Relaxed surfaces of Ti2Cu2SiGe (I4mm)

Miller indices refer to the conventional cell with roughly a = 3.6 Å, c = 13.0 Å. A slab's termination, or an adsorbate's site, needn't be the most stable one. Unless it was free, the lattice is the bulk crystal's, which may come from another functional.

A (112) slab (8 Cu, 4 Ge, 4 Si and 8 Ti atoms), relaxed in r2SCAN with the first 12 atoms held:
24
Lattice="5.0956 0 0 0 6.9875 0 0 0 22.9499" pbc="T T F"
Ge 0 0.682 5.957
Ti 2.548 1.191 6.45
Cu 1.224 5.611 6.685
Cu 3.872 5.611 6.685
Si 2.548 3.642 7.045
Ti 0 2.99 7.118
Ge 2.548 6.743 8.472
Ti 0 0.257 8.669
Cu 1.274 4.646 9.019
Cu 3.822 4.646 9.019
Ti 2.548 2.161 9.415
Si 0 2.648 9.605
Ge 0 5.806 10.831
Ti 2.548 6.287 11.079
Cu 1.282 3.742 11.412
Cu 3.813 3.742 11.412
Ti 0 1.214 11.763
Si 2.548 1.739 11.906
Ti 0 5.45 13.353
Ge 2.548 4.793 13.545
Cu 1.228 2.737 13.713
Cu 3.867 2.737 13.713
Ti 2.548 0.318 13.916
Si 0 0.77 14.374

A (112) slab (8 Cu, 4 Ge, 4 Si and 8 Ti atoms), relaxed in r2SCAN with the first 12 atoms held:
24
Lattice="5.0956 0 0 0 6.9875 0 0 0 22.9499" pbc="T T F"
Si 0 0.764 6.056
Ti 2.548 0.302 6.488
Cu 1.225 2.745 6.717
Cu 3.87 2.745 6.717
Ge 2.548 4.792 6.927
Ti 0 5.439 7.091
Si 2.548 1.719 8.472
Ti 0 1.232 8.663
Cu 1.274 3.717 9.058
Cu 3.822 3.717 9.058
Ti 2.548 6.315 9.409
Ge 0 5.814 9.605
Si 0 2.644 10.816
Ti 2.548 2.177 11.061
Cu 1.278 4.618 11.449
Cu 3.817 4.618 11.449
Ti 0 0.279 11.791
Ge 2.548 6.722 11.925
Ti 0 2.972 13.32
Si 2.548 3.633 13.423
Cu 1.227 5.613 13.754
Cu 3.869 5.613 13.754
Ti 2.548 1.17 13.97
Ge 0 0.674 14.49

A (112) slab with H added as an adsorbate (16 Cu, 8 Ge, 1 H, 8 Si and 16 Ti atoms), relaxed in r2SCAN with the first 24 atoms held:
49
Lattice="5.0956 6.9875 0 -5.0956 6.9875 0 0 0 22.9499" pbc="T T F"
Si 0 0.764 6.056
Si 0 7.752 6.056
Ti -2.548 7.289 6.488
Ti 2.548 7.289 6.488
Cu -1.225 2.745 6.717
Cu 1.225 2.745 6.717
Cu -1.225 9.732 6.717
Cu 1.225 9.732 6.717
Ge -2.548 4.792 6.927
Ge 2.548 4.792 6.927
Ti 0 5.439 7.091
Ti 0 12.427 7.091
Si -2.548 8.707 8.472
Si 2.548 8.707 8.472
Ti 0 1.232 8.663
Ti 0 8.22 8.663
Cu -1.274 3.717 9.058
Cu 1.274 3.717 9.058
Cu -1.274 10.704 9.058
Cu 1.274 10.704 9.058
Ti -2.548 6.315 9.409
Ti 2.548 6.315 9.409
Ge 0 5.814 9.605
Ge 0 12.801 9.605
Si -0.006 2.648 10.816
Si 0.006 9.635 10.816
Ti -2.548 9.16 11.05
Ti 2.548 9.152 11.043
Cu 1.29 4.607 11.427
Cu -1.29 11.595 11.427
Cu -1.269 4.636 11.496
Cu 1.269 11.623 11.496
Ti 0.008 0.275 11.803
Ti -0.008 7.263 11.803
Ge -2.548 6.729 11.904
Ge 2.548 6.705 11.929
Ti 0.003 2.971 13.316
Ti -0.003 9.958 13.316
Si -2.548 3.603 13.385
Si 2.548 3.616 13.416
Cu 1.197 5.589 13.739
Cu 3.899 5.589 13.739
Cu -3.821 5.618 13.883
Cu -1.275 5.618 13.883
Ti -2.548 8.093 13.993
Ti 2.548 8.153 13.956
Ge -0.034 0.689 14.465
Ge 0.034 7.677 14.465
H -2.548 6.286 14.821

A (112) slab with H added as an adsorbate (16 Cu, 8 Ge, 1 H, 8 Si and 16 Ti atoms), relaxed in r2SCAN with the first 24 atoms held:
49
Lattice="5.0956 6.9875 0 -5.0956 6.9875 0 0 0 22.9499" pbc="T T F"
Ge 0 0.682 5.957
Ge 0 7.669 5.957
Ti -2.548 8.179 6.45
Ti 2.548 8.179 6.45
Cu -3.872 5.611 6.685
Cu -1.224 5.611 6.685
Cu 1.224 5.611 6.685
Cu 3.872 5.611 6.685
Si -2.548 3.642 7.045
Si 2.548 3.642 7.045
Ti 0 2.99 7.118
Ti 0 9.977 7.118
Ge -2.548 6.743 8.472
Ge 2.548 6.743 8.472
Ti 0 0.257 8.669
Ti 0 7.244 8.669
Cu -1.274 4.646 9.019
Cu 1.274 4.646 9.019
Cu -1.274 11.633 9.019
Cu 1.274 11.633 9.019
Ti -2.548 9.149 9.415
Ti 2.548 9.149 9.415
Si 0 2.648 9.605
Si 0 9.636 9.605
Ge -0.006 5.801 10.83
Ge 0.006 12.789 10.83
Ti -2.548 6.302 11.062
Ti 2.548 6.283 11.068
Cu 1.292 3.75 11.39
Cu -1.292 10.738 11.39
Cu -1.274 3.723 11.459
Cu 1.274 10.711 11.459
Ti -0.009 1.218 11.774
Ti 0.009 8.206 11.774
Si -2.548 8.742 11.909
Si 2.548 8.716 11.891
Ti 0.004 5.451 13.346
Ti -0.004 12.438 13.346
Ge -2.548 4.835 13.473
Ge 2.548 4.796 13.519
Cu 1.201 2.753 13.701
Cu -1.201 9.74 13.701
Cu -1.271 2.724 13.839
Cu 1.271 9.711 13.839
Ti -2.548 7.318 13.911
Ti 2.548 7.335 13.934
Si 0.027 0.754 14.354
Si -0.027 7.742 14.354
H 2.548 9.096 14.818

A (112) slab with H added as an adsorbate (16 Cu, 8 Ge, 1 H, 8 Si and 16 Ti atoms), relaxed in r2SCAN with the first 24 atoms held:
49
Lattice="5.0956 6.9875 0 -5.0956 6.9875 0 0 0 22.9499" pbc="T T F"
Ge 0 0.682 5.957
Ge 0 7.669 5.957
Ti -2.548 8.179 6.45
Ti 2.548 8.179 6.45
Cu -3.872 5.611 6.685
Cu -1.224 5.611 6.685
Cu 1.224 5.611 6.685
Cu 3.872 5.611 6.685
Si -2.548 3.642 7.045
Si 2.548 3.642 7.045
Ti 0 2.99 7.118
Ti 0 9.977 7.118
Ge -2.548 6.743 8.472
Ge 2.548 6.743 8.472
Ti 0 0.257 8.669
Ti 0 7.244 8.669
Cu -1.274 4.646 9.019
Cu 1.274 4.646 9.019
Cu -1.274 11.633 9.019
Cu 1.274 11.633 9.019
Ti -2.548 9.149 9.415
Ti 2.548 9.149 9.415
Si 0 2.648 9.605
Si 0 9.636 9.605
Ge 0 5.807 10.824
Ge 0 12.802 10.83
Ti -2.55 6.295 11.086
Ti 2.55 6.295 11.086
Cu -1.292 3.755 11.393
Cu 1.292 3.755 11.393
Cu -1.279 10.733 11.409
Cu 1.279 10.733 11.409
Ti 0 1.228 11.801
Ti 0 8.199 11.761
Si -2.542 8.735 11.902
Si 2.542 8.735 11.902
Ti 0 5.453 13.344
Ti 0 12.424 13.34
Ge -2.55 4.794 13.542
Ge 2.55 4.794 13.542
Cu -1.227 2.741 13.677
Cu 1.227 2.741 13.677
Cu -1.223 9.731 13.706
Cu 1.223 9.731 13.706
Ti -2.509 7.297 13.9
Ti 2.509 7.297 13.9
Si 0 7.762 14.387
Si 0 0.768 14.508
H 0 1.032 15.995

A (001) slab with H added as an adsorbate (16 Cu, 8 Ge, 1 H, 8 Si and 16 Ti atoms), relaxed in r2SCAN with the first 24 atoms held:
49
Lattice="7.2062 0 0 0 7.2062 0 0 0 25.9595" pbc="T T F"
Ge 0 0 6.096
Ge 3.603 0 6.096
Ge 0 3.603 6.096
Ge 3.603 3.603 6.096
Ti 1.802 1.802 6.62
Ti 5.405 1.802 6.62
Ti 1.802 5.405 6.62
Ti 5.405 5.405 6.62
Ti 0 0 8.693
Ti 3.603 0 8.693
Ti 0 3.603 8.693
Ti 3.603 3.603 8.693
Si 1.802 1.802 9.207
Si 5.405 1.802 9.207
Si 1.802 5.405 9.207
Si 5.405 5.405 9.207
Cu 1.802 0 10.853
Cu 5.405 0 10.853
Cu 0 1.802 10.853
Cu 3.603 1.802 10.853
Cu 1.802 3.603 10.853
Cu 5.405 3.603 10.853
Cu 0 5.405 10.853
Cu 3.603 5.405 10.853
Ge 1.802 1.802 12.635
Ge 5.405 1.802 12.626
Ge 1.802 5.405 12.59
Ge 5.405 5.405 12.635
Ti 0.006 3.609 13.135
Ti 3.597 3.609 13.135
Ti 0.006 7.201 13.135
Ti 3.597 7.201 13.135
Ti 1.802 1.802 15.249
Ti 5.405 1.802 15.212
Ti 1.802 5.405 15.158
Ti 5.405 5.405 15.249
Si 0.004 3.607 15.692
Si 3.6 3.607 15.692
Si 0.004 7.203 15.692
Si 3.6 7.203 15.692
Cu 1.802 0.012 17.293
Cu 5.405 0.011 17.28
Cu 3.614 1.802 17.28
Cu 7.195 1.802 17.28
Cu 1.802 3.591 17.293
Cu 5.405 3.592 17.28
Cu 3.615 5.405 17.293
Cu 7.195 5.405 17.293
H 1.802 5.405 17.84

A (001) slab with H added as an adsorbate (16 Cu, 8 Ge, 1 H, 8 Si and 16 Ti atoms), relaxed in r2SCAN with the first 24 atoms held:
49
Lattice="7.2062 0 0 0 7.2062 0 0 0 25.9595" pbc="T T F"
Ge 0 0 6.096
Ge 3.603 0 6.096
Ge 0 3.603 6.096
Ge 3.603 3.603 6.096
Ti 1.802 1.802 6.62
Ti 5.405 1.802 6.62
Ti 1.802 5.405 6.62
Ti 5.405 5.405 6.62
Ti 0 0 8.693
Ti 3.603 0 8.693
Ti 0 3.603 8.693
Ti 3.603 3.603 8.693
Si 1.802 1.802 9.207
Si 5.405 1.802 9.207
Si 1.802 5.405 9.207
Si 5.405 5.405 9.207
Cu 1.802 0 10.853
Cu 5.405 0 10.853
Cu 0 1.802 10.853
Cu 3.603 1.802 10.853
Cu 1.802 3.603 10.853
Cu 5.405 3.603 10.853
Cu 0 5.405 10.853
Cu 3.603 5.405 10.853
Ge 1.808 1.808 12.619
Ge 5.398 1.808 12.619
Ge 1.808 5.398 12.619
Ge 5.398 5.398 12.619
Ti 0 0 13.076
Ti 3.603 3.603 13.14
Ti 3.603 0 13.178
Ti 0 3.603 13.178
Ti 1.796 1.796 15.21
Ti 5.41 1.796 15.21
Ti 1.796 5.41 15.21
Ti 5.41 5.41 15.21
Si 0 0 15.57
Si 3.603 3.603 15.697
Si 3.603 0 15.772
Si 0 3.603 15.772
Cu 1.74 0 17.32
Cu 5.466 0 17.32
Cu 0 1.74 17.32
Cu 3.603 1.805 17.279
Cu 1.805 3.603 17.279
Cu 5.401 3.603 17.279
Cu 3.603 5.401 17.279
Cu 0 5.466 17.32
H 0 0 18.182

A (001) slab with H added as an adsorbate (16 Cu, 8 Ge, 1 H, 8 Si and 16 Ti atoms), relaxed in r2SCAN with the first 24 atoms held:
49
Lattice="7.2062 0 0 0 7.2062 0 0 0 25.9595" pbc="T T F"
Ge 0 0 6.096
Ge 3.603 0 6.096
Ge 0 3.603 6.096
Ge 3.603 3.603 6.096
Ti 1.802 1.802 6.62
Ti 5.405 1.802 6.62
Ti 1.802 5.405 6.62
Ti 5.405 5.405 6.62
Ti 0 0 8.693
Ti 3.603 0 8.693
Ti 0 3.603 8.693
Ti 3.603 3.603 8.693
Si 1.802 1.802 9.207
Si 5.405 1.802 9.207
Si 1.802 5.405 9.207
Si 5.405 5.405 9.207
Cu 1.802 0 10.853
Cu 5.405 0 10.853
Cu 0 1.802 10.853
Cu 3.603 1.802 10.853
Cu 1.802 3.603 10.853
Cu 5.405 3.603 10.853
Cu 0 5.405 10.853
Cu 3.603 5.405 10.853
Ge 1.802 1.807 12.599
Ge 5.405 1.803 12.635
Ge 1.802 5.399 12.599
Ge 5.405 5.403 12.635
Ti 0.01 0 13.139
Ti 3.594 0 13.139
Ti 0.004 3.603 13.153
Ti 3.6 3.603 13.153
Ti 1.802 1.792 15.168
Ti 5.405 1.793 15.236
Ti 1.802 5.414 15.168
Ti 5.405 5.413 15.236
Si 0.028 0 15.693
Si 3.575 0 15.693
Si 0.005 3.603 15.724
Si 3.598 3.603 15.724
Cu 1.802 3.603 17.238
Cu 1.802 0 17.337
Cu 5.405 0 17.258
Cu 3.607 1.785 17.287
Cu 7.202 1.785 17.287
Cu 5.405 3.603 17.291
Cu 3.607 5.422 17.287
Cu 7.202 5.422 17.287
H 1.802 0 18.846
